Relaxed structures from a DFT study of Se on Si's site at the coherent twin boundary on (111) in SiC (F-43m)

They can include metastable forms and reference structures, such as a clean host or a free molecule. Learned potentials proposed many of the starting structures, and made any amorphous part.

A guest at one site (C168SeSi167), relaxed in r2SCAN:
336
Lattice="9.2414 -5.3355 0 0 10.671 0 0 0 35.2273" pbc="T T T"
C 7.687 -2.659 1.838
C 3.086 -0.002 1.841
C 1.541 2.675 1.841
C 4.635 2.677 1.84
C 9.237 5.333 1.841
C 1.541 7.987 1.838
C 4.619 -2.667 1.866
C 6.16 0.002 1.866
C 7.704 2.669 1.866
C 0 5.334 1.866
C 3.082 5.335 1.866
C 6.163 5.338 1.866
Si 9.229 -3.548 2.42
Si 3.093 1.786 2.422
Si 1.541 9.767 2.42
Si 6.16 -3.555 2.49
Si 4.622 -0.889 2.489
Si 7.7 -0.888 2.491
Si 6.163 1.78 2.491
Si 1.541 4.448 2.489
Si 4.623 4.448 2.491
Si 7.701 4.447 2.489
Si 0.001 7.113 2.49
Si 3.081 7.114 2.491
C 9.164 -3.509 4.281
C 3.155 1.822 4.287
C 1.542 9.692 4.281
C 6.161 -3.553 4.385
C 4.621 -0.887 4.386
C 7.699 -0.89 4.385
C 6.162 1.783 4.386
C 1.542 4.446 4.386
C 4.625 4.445 4.386
C 7.704 4.449 4.386
C 0.004 7.113 4.385
C 3.079 7.113 4.385
Se 1.537 0.888 4.917
Si 3.104 -1.792 5.033
Si 6.164 -1.778 5.03
Si 4.644 0.878 5.034
Si 7.702 0.89 5.025
Si 9.221 3.544 5.033
Si 0 3.585 5.033
Si 3.082 3.584 5.034
Si 6.161 3.557 5.03
Si 1.542 6.228 5.03
Si 4.622 6.226 5.025
Si 7.679 6.215 5.033
C 7.716 -4.445 6.913
C 3.078 -1.766 6.914
C 6.164 -1.777 6.913
C 4.612 0.89 6.915
C 7.704 0.891 6.908
C 0.009 3.55 6.914
C 3.077 3.55 6.915
C 6.163 3.558 6.913
C 1.543 6.227 6.913
C 4.623 6.227 6.908
C 0.008 8.905 6.913
C 1.545 0.892 7.378
Si 4.621 -2.665 7.553
Si 7.708 -2.668 7.559
Si 0.003 0.002 7.632
Si 3.085 0.001 7.633
Si 6.162 0.003 7.554
Si 1.543 2.672 7.633
Si 4.619 2.667 7.559
Si 7.706 2.671 7.553
Si 0.002 5.335 7.553
Si 3.083 5.335 7.554
Si 6.166 5.339 7.553
Si 1.543 8.01 7.559
C 4.628 -2.671 9.443
C 6.171 0.001 9.443
C 7.699 2.664 9.443
C 0 5.344 9.443
C 3.086 5.345 9.443
C 6.157 5.336 9.443
C 7.71 -2.669 9.451
C 3.132 -0.027 9.511
C 1.543 2.726 9.511
C 4.618 2.666 9.451
C 9.196 5.31 9.511
C 1.543 8.012 9.451
Si 1.544 0.892 10.02
Si 3.095 -1.786 10.1
Si 6.166 -1.778 10.073
Si 4.637 0.885 10.1
Si 7.704 0.891 10.073
Si 0.001 3.574 10.1
Si 3.085 3.574 10.1
Si 6.161 3.558 10.073
Si 9.232 3.55 10.099
Si 1.543 6.23 10.073
Si 4.624 6.227 10.073
Si 7.691 6.221 10.099
C 1.543 0.891 11.947
C 7.695 -4.439 11.977
C 6.16 -1.775 11.96
C 9.235 -1.772 11.977
C 4.632 0.896 11.977
C 7.704 0.891 11.961
C 3.092 3.564 11.977
C 6.166 3.561 11.96
C 1.543 6.223 11.96
C 4.623 6.227 11.961
C 0.003 8.884 11.977
C 3.083 8.884 11.977
Si 6.16 -3.552 12.595
Si 1.543 -0.883 12.586
Si 4.622 -0.887 12.592
Si 7.699 -0.886 12.595
Si 0.007 1.778 12.586
Si 3.079 1.778 12.587
Si 6.167 1.784 12.595
Si 1.543 4.446 12.592
Si 4.628 4.449 12.595
Si 7.705 4.449 12.592
Si 0.004 7.111 12.595
Si 3.082 7.111 12.595
C 6.16 -3.553 14.479
C 1.543 -0.887 14.476
C 4.623 -0.887 14.478
C 7.7 -0.886 14.479
C 0.002 1.78 14.476
C 3.083 1.78 14.476
C 6.166 1.782 14.479
C 1.542 4.448 14.478
C 4.626 4.45 14.479
C 7.704 4.448 14.478
C 0.003 7.112 14.479
C 3.083 7.112 14.479
Si 4.621 -2.666 15.104
Si 7.703 -2.666 15.1
Si 0.004 0.002 15.101
Si 3.081 0.002 15.101
Si 6.162 0.003 15.104
Si 1.542 2.668 15.101
Si 4.623 2.669 15.1
Si 7.705 2.67 15.104
Si 0.002 5.336 15.104
Si 3.083 5.336 15.104
Si 6.164 5.339 15.104
Si 1.542 8.005 15.1
C 4.622 -2.666 16.989
C 7.703 -2.666 16.988
C 0.002 0.002 16.988
C 3.082 0.002 16.988
C 6.162 0.002 16.989
C 1.542 2.669 16.988
C 4.623 2.669 16.988
C 7.704 2.67 16.989
C 0.002 5.336 16.989
C 3.083 5.336 16.989
C 6.164 5.338 16.989
C 1.542 8.005 16.988
Si 7.704 -4.444 17.613
Si 3.082 -1.777 17.613
Si 6.163 -1.777 17.612
Si 1.542 0.891 17.612
Si 4.622 0.891 17.613
Si 7.703 0.891 17.613
Si 0.002 3.558 17.613
Si 3.082 3.558 17.613
Si 6.163 3.559 17.612
Si 1.542 6.226 17.612
Si 4.623 6.226 17.613
Si 0.003 8.894 17.613
C 7.703 -4.445 19.499
C 3.082 -1.777 19.499
C 6.163 -1.777 19.499
C 1.542 0.891 19.499
C 4.622 0.891 19.499
C 7.703 0.891 19.499
C 0.002 3.558 19.499
C 3.082 3.558 19.499
C 6.163 3.558 19.499
C 1.542 6.226 19.499
C 4.623 6.226 19.499
C 0.002 8.894 19.499
Si 6.163 -3.556 20.123
Si 1.542 -0.888 20.123
Si 4.622 -0.888 20.123
Si 7.703 -0.888 20.123
Si 0.002 1.78 20.123
Si 3.082 1.78 20.123
Si 6.163 1.78 20.123
Si 1.542 4.448 20.123
Si 4.622 4.448 20.123
Si 7.703 4.448 20.123
Si 0.002 7.116 20.123
Si 3.082 7.116 20.123
C 6.163 -3.556 22.01
C 1.542 -0.888 22.01
C 4.622 -0.888 22.009
C 7.703 -0.888 22.01
C 0.002 1.78 22.01
C 3.082 1.78 22.01
C 6.163 1.78 22.01
C 1.542 4.448 22.009
C 4.622 4.448 22.01
C 7.703 4.448 22.009
C 0.002 7.115 22.01
C 3.082 7.115 22.01
Si 4.622 -2.666 22.633
Si 7.703 -2.666 22.633
Si 0.002 0.001 22.633
Si 3.082 0.001 22.633
Si 6.162 0.001 22.633
Si 1.542 2.669 22.633
Si 4.622 2.669 22.633
Si 7.703 2.669 22.633
Si 0.002 5.337 22.633
Si 3.082 5.337 22.633
Si 6.163 5.337 22.633
Si 1.542 8.005 22.633
C 4.622 -2.667 24.519
C 7.702 -2.666 24.519
C 0.001 0.001 24.519
C 3.082 0.001 24.519
C 6.162 0.001 24.519
C 1.542 2.669 24.519
C 4.622 2.669 24.519
C 7.703 2.669 24.519
C 0.001 5.337 24.519
C 3.082 5.337 24.519
C 6.162 5.337 24.519
C 1.542 8.004 24.519
Si 7.702 -4.445 25.148
Si 3.082 -1.777 25.148
Si 6.162 -1.777 25.148
Si 1.542 0.89 25.147
Si 4.622 0.891 25.148
Si 7.702 0.89 25.148
Si 0.001 3.558 25.148
Si 3.082 3.558 25.148
Si 6.162 3.558 25.148
Si 1.542 6.226 25.148
Si 4.622 6.226 25.148
Si 0.001 8.894 25.148
C 7.702 -4.445 27.039
C 3.081 -1.777 27.039
C 6.162 -1.777 27.039
C 1.541 0.89 27.039
C 4.622 0.891 27.039
C 7.702 0.89 27.039
C 0.001 3.558 27.039
C 3.082 3.558 27.039
C 6.162 3.558 27.039
C 1.541 6.226 27.039
C 4.622 6.226 27.039
C 0.001 8.894 27.039
Si 4.622 -2.667 27.661
Si 7.702 -2.666 27.662
Si 0.001 0.001 27.661
Si 3.081 0.001 27.661
Si 6.162 0.001 27.661
Si 1.541 2.669 27.661
Si 4.622 2.669 27.662
Si 7.702 2.669 27.661
Si 0.001 5.336 27.661
Si 3.082 5.336 27.661
Si 6.162 5.337 27.661
Si 1.541 8.004 27.662
C 4.621 -2.667 29.547
C 7.702 -2.666 29.548
C 0.001 0.001 29.547
C 3.081 0.001 29.547
C 6.162 0.001 29.547
C 1.541 2.668 29.547
C 4.622 2.669 29.548
C 7.703 2.669 29.547
C 0.001 5.336 29.547
C 3.082 5.336 29.547
C 6.162 5.337 29.547
C 1.541 8.004 29.548
Si 6.161 -3.556 30.172
Si 1.541 -0.888 30.171
Si 4.621 -0.888 30.17
Si 7.701 -0.888 30.172
Si 0.001 1.78 30.171
Si 3.081 1.78 30.171
Si 6.163 1.78 30.172
Si 1.541 4.446 30.17
Si 4.622 4.448 30.172
Si 7.703 4.448 30.171
Si 0.001 7.114 30.172
Si 3.082 7.114 30.172
C 6.16 -3.555 32.059
C 1.541 -0.889 32.058
C 4.62 -0.887 32.056
C 7.7 -0.887 32.059
C 0 1.78 32.058
C 3.082 1.78 32.058
C 6.163 1.78 32.059
C 1.541 4.445 32.056
C 4.623 4.448 32.059
C 7.703 4.448 32.056
C 0.001 7.113 32.059
C 3.081 7.113 32.059
Si 7.7 -4.444 32.68
Si 3.081 -1.779 32.681
Si 6.158 -1.776 32.681
Si 1.541 0.89 32.679
Si 4.623 0.891 32.681
Si 7.702 0.89 32.686
Si -0.001 3.559 32.681
Si 3.083 3.559 32.681
Si 6.165 3.56 32.682
Si 1.541 6.222 32.681
Si 4.621 6.226 32.686
Si 0.001 8.892 32.681
C 7.699 -4.443 34.567
C 6.154 -1.773 34.567
C 9.239 -1.776 34.567
C 1.541 0.89 34.567
C 4.624 0.892 34.567
C 7.702 0.89 34.577
C 3.084 3.559 34.567
C 6.168 3.562 34.568
C 1.541 6.217 34.567
C 4.621 6.226 34.577
C 0.001 8.89 34.567
C 3.08 8.89 34.567
Si 4.62 -2.666 35.2
Si 7.692 -2.661 35.182
Si 3.086 -0.002 35.182
Si 6.16 0.002 35.201
Si 1.541 2.674 35.182
Si 4.63 2.674 35.184
Si 7.704 2.669 35.201
Si 0.001 5.334 35.2
Si 3.081 5.334 35.201
Si 6.163 5.338 35.201
Si 9.237 5.334 35.182
Si 1.541 7.993 35.183

A guest at one site (C168SeSi167), relaxed in r2SCAN:
336
Lattice="9.2414 -5.3355 0 0 10.671 0 0 0 35.2273" pbc="T T T"
C 4.619 -2.667 1.874
C 7.689 -2.664 1.863
C 0.005 0.002 1.875
C 3.087 0.004 1.868
C 6.161 0.002 1.875
C 1.548 2.67 1.868
C 4.625 2.67 1.865
C 7.703 2.667 1.873
C 0 5.332 1.874
C 3.082 5.333 1.875
C 6.162 5.337 1.873
C 1.538 7.99 1.863
Si 1.558 -0.9 2.45
Si 0 1.799 2.45
Si 4.62 -0.888 2.504
Si 7.699 -0.888 2.501
Si 3.085 1.78 2.517
Si 6.16 1.782 2.505
Si 9.238 1.774 2.503
Si 1.542 4.445 2.504
Si 4.623 4.443 2.505
Si 7.697 4.443 2.499
Si 3.082 7.111 2.501
Si 6.155 7.112 2.503
C 9.125 -3.457 4.32
C 1.569 9.63 4.32
C 4.629 -0.886 4.393
C 7.691 -0.883 4.392
C 3.135 1.809 4.37
C 6.167 1.776 4.394
C 9.235 1.761 4.394
C 7.693 4.441 4.381
C 1.548 4.451 4.393
C 4.623 4.452 4.394
C 3.081 7.101 4.392
C 6.143 7.116 4.394
Si 3.129 -1.805 5.019
Si 6.162 -1.778 5.023
Si 4.61 0.899 5.014
Si 7.693 0.889 5.021
Si 3.084 3.542 5.014
Si 9.213 3.536 5.03
Si 0.002 3.611 5.019
Si 6.154 3.552 5.014
Si 1.541 6.225 5.023
Si 4.617 6.217 5.021
Si 7.669 6.21 5.03
Se 1.136 0.655 5.181
C 7.694 -4.437 6.919
C 3.084 -1.774 6.907
C 6.165 -1.777 6.911
C 4.631 0.892 6.909
C 7.704 0.888 6.91
C 0.006 3.557 6.907
C 3.088 3.563 6.909
C 6.165 3.559 6.909
C 1.544 6.226 6.911
C 4.621 6.227 6.91
C 0.005 8.881 6.919
C 1.568 0.905 7.071
Si 4.628 -2.669 7.545
Si 7.7 -2.665 7.548
Si 6.167 0.001 7.541
Si 4.623 2.669 7.543
Si 7.701 2.662 7.548
Si 0.003 5.342 7.545
Si 3.085 5.34 7.541
Si 6.157 5.337 7.548
Si 1.543 8 7.548
Si 3.128 -0.007 7.568
Si 1.558 2.712 7.568
Si 9.214 5.319 7.563
C 4.623 -2.668 9.438
C 7.704 -2.667 9.441
C 6.163 0 9.437
C 4.621 2.668 9.439
C 7.7 2.666 9.441
C 0.001 5.337 9.438
C 3.082 5.336 9.437
C 6.16 5.335 9.441
C 1.543 8.004 9.441
C 3.087 -0.005 9.452
C 1.54 2.675 9.452
C 9.232 5.329 9.454
Si 6.162 -1.778 10.065
Si 9.239 -1.774 10.072
Si 1.537 0.887 10.068
Si 4.626 0.891 10.07
Si 7.701 0.889 10.066
Si 3.085 3.56 10.07
Si 6.161 3.556 10.067
Si 9.24 3.554 10.072
Si 1.542 6.225 10.065
Si 4.621 6.224 10.065
Si 7.698 6.224 10.072
Si 3.083 8.888 10.072
C 7.7 -4.445 11.957
C 6.161 -1.778 11.952
C 1.541 0.889 11.954
C 4.623 0.89 11.955
C 7.702 0.889 11.953
C 0 3.558 11.956
C 3.082 3.558 11.955
C 6.162 3.557 11.953
C 1.541 6.224 11.952
C 4.621 6.225 11.953
C 0.001 8.89 11.957
C 3.082 8.891 11.956
Si 6.16 -3.556 12.582
Si 1.541 -0.89 12.582
Si 4.622 -0.89 12.582
Si 7.701 -0.889 12.582
Si 0 1.778 12.582
Si 3.082 1.779 12.581
Si 6.163 1.779 12.582
Si 1.541 4.446 12.582
Si 4.622 4.447 12.582
Si 7.702 4.446 12.582
Si 0.001 7.112 12.582
Si 3.081 7.113 12.582
C 6.161 -3.557 14.468
C 1.541 -0.89 14.468
C 4.622 -0.889 14.468
C 7.701 -0.889 14.468
C 0.001 1.778 14.468
C 3.081 1.778 14.468
C 6.162 1.778 14.468
C 1.541 4.446 14.468
C 4.622 4.446 14.468
C 7.702 4.446 14.468
C 0.001 7.113 14.468
C 3.081 7.113 14.468
Si 4.621 -2.668 15.096
Si 7.702 -2.668 15.095
Si 0.001 0 15.096
Si 3.081 0 15.095
Si 6.162 0 15.096
Si 1.541 2.668 15.095
Si 4.622 2.668 15.095
Si 7.702 2.667 15.096
Si 0.001 5.335 15.096
Si 3.081 5.335 15.096
Si 6.162 5.336 15.096
Si 1.541 8.003 15.095
C 4.621 -2.668 16.982
C 7.702 -2.668 16.982
C 0.001 0 16.982
C 3.081 0 16.982
C 6.162 0 16.982
C 1.541 2.668 16.982
C 4.622 2.668 16.981
C 7.702 2.668 16.982
C 0.001 5.335 16.982
C 3.081 5.335 16.982
C 6.162 5.336 16.982
C 1.541 8.003 16.982
Si 7.702 -4.446 17.609
Si 3.081 -1.779 17.609
Si 6.162 -1.779 17.609
Si 1.541 0.889 17.609
Si 4.622 0.889 17.609
Si 7.702 0.889 17.609
Si 0.001 3.557 17.609
Si 3.081 3.557 17.609
Si 6.162 3.557 17.609
Si 1.541 6.225 17.609
Si 4.622 6.225 17.609
Si 0.001 8.892 17.609
C 7.702 -4.446 19.495
C 3.082 -1.778 19.495
C 6.162 -1.779 19.495
C 1.541 0.889 19.495
C 4.622 0.889 19.495
C 7.702 0.889 19.495
C 0.001 3.557 19.495
C 3.082 3.557 19.495
C 6.162 3.557 19.495
C 1.541 6.225 19.495
C 4.622 6.225 19.495
C 0.001 8.893 19.495
Si 6.162 -3.557 20.123
Si 1.541 -0.889 20.123
Si 4.622 -0.889 20.123
Si 7.702 -0.889 20.123
Si 0.001 1.778 20.123
Si 3.082 1.778 20.123
Si 6.162 1.778 20.123
Si 1.541 4.446 20.123
Si 4.622 4.446 20.123
Si 7.702 4.446 20.123
Si 0.001 7.114 20.123
Si 3.082 7.114 20.123
C 6.162 -3.557 22.009
C 1.541 -0.889 22.009
C 4.622 -0.889 22.009
C 7.702 -0.889 22.009
C 0.001 1.779 22.009
C 3.082 1.779 22.009
C 6.162 1.779 22.009
C 1.541 4.446 22.009
C 4.622 4.446 22.009
C 7.702 4.446 22.009
C 0.001 7.114 22.009
C 3.082 7.114 22.009
Si 4.622 -2.668 22.636
Si 7.702 -2.668 22.636
Si 0.001 0 22.636
Si 3.082 0 22.636
Si 6.162 0 22.636
Si 1.541 2.668 22.636
Si 4.622 2.668 22.636
Si 7.702 2.668 22.636
Si 0.001 5.336 22.636
Si 3.082 5.336 22.636
Si 6.162 5.336 22.636
Si 1.542 8.003 22.636
C 4.622 -2.668 24.521
C 7.703 -2.668 24.521
C 0.001 0 24.521
C 3.082 0 24.521
C 6.162 0 24.521
C 1.542 2.668 24.521
C 4.622 2.668 24.521
C 7.703 2.668 24.521
C 0.001 5.336 24.521
C 3.082 5.336 24.521
C 6.162 5.336 24.521
C 1.542 8.003 24.521
Si 7.703 -4.446 25.153
Si 3.082 -1.778 25.154
Si 6.162 -1.778 25.154
Si 1.542 0.889 25.153
Si 4.622 0.889 25.153
Si 7.703 0.889 25.153
Si 0.001 3.557 25.154
Si 3.082 3.557 25.153
Si 6.162 3.557 25.153
Si 1.542 6.225 25.154
Si 4.622 6.225 25.153
Si 0.001 8.893 25.153
C 7.703 -4.446 27.045
C 3.082 -1.778 27.045
C 6.162 -1.778 27.045
C 1.542 0.889 27.044
C 4.622 0.89 27.045
C 7.703 0.889 27.045
C 0.001 3.557 27.045
C 3.082 3.557 27.045
C 6.163 3.557 27.045
C 1.542 6.225 27.045
C 4.622 6.225 27.045
C 0.002 8.893 27.045
Si 4.622 -2.668 27.671
Si 7.703 -2.667 27.671
Si 0.002 0 27.67
Si 3.082 0 27.67
Si 6.163 0 27.671
Si 1.542 2.668 27.67
Si 4.622 2.668 27.671
Si 7.703 2.668 27.67
Si 0.001 5.336 27.671
Si 3.082 5.336 27.671
Si 6.163 5.336 27.67
Si 1.542 8.003 27.671
C 4.622 -2.667 29.556
C 7.703 -2.667 29.556
C 0.002 0 29.556
C 3.082 0 29.556
C 6.163 0 29.556
C 1.542 2.668 29.556
C 4.623 2.668 29.556
C 7.703 2.668 29.556
C 0.002 5.336 29.556
C 3.082 5.336 29.556
C 6.163 5.336 29.556
C 1.542 8.003 29.556
Si 6.162 -3.557 30.184
Si 1.542 -0.889 30.184
Si 4.622 -0.889 30.183
Si 7.703 -0.889 30.184
Si 0.002 1.779 30.184
Si 3.082 1.779 30.184
Si 6.163 1.779 30.184
Si 1.542 4.446 30.183
Si 4.623 4.447 30.184
Si 7.703 4.447 30.183
Si 0.002 7.114 30.184
Si 3.082 7.114 30.184
C 6.162 -3.556 32.071
C 1.542 -0.889 32.07
C 4.622 -0.888 32.069
C 7.703 -0.889 32.071
C 0.002 1.779 32.07
C 3.083 1.779 32.07
C 6.163 1.779 32.07
C 1.542 4.446 32.069
C 4.623 4.447 32.07
C 7.703 4.447 32.069
C 0.002 7.114 32.071
C 3.082 7.114 32.071
Si 7.703 -4.446 32.697
Si 3.082 -1.778 32.698
Si 6.161 -1.777 32.697
Si 1.542 0.89 32.696
Si 4.623 0.89 32.697
Si 7.703 0.889 32.699
Si 0.002 3.557 32.698
Si 3.083 3.558 32.697
Si 6.164 3.558 32.697
Si 1.542 6.223 32.697
Si 4.622 6.225 32.699
Si 0.001 8.893 32.697
C 7.703 -4.446 34.584
C 3.081 -1.778 34.585
C 6.159 -1.776 34.582
C 1.543 0.89 34.583
C 4.624 0.891 34.582
C 7.703 0.889 34.586
C 0.001 3.556 34.585
C 3.084 3.558 34.582
C 6.165 3.559 34.583
C 1.542 6.221 34.582
C 4.622 6.225 34.586
C 0.002 8.893 34.584
Si 4.621 -2.667 35.213
Si 7.696 -2.666 35.205
Si 0.002 0.001 35.207
Si 3.086 0.004 35.209
Si 6.162 0.002 35.214
Si 1.547 2.669 35.209
Si 4.625 2.67 35.212
Si 7.703 2.667 35.213
Si 0.001 5.334 35.214
Si 3.083 5.334 35.214
Si 6.162 5.336 35.213
Si 1.54 7.997 35.205
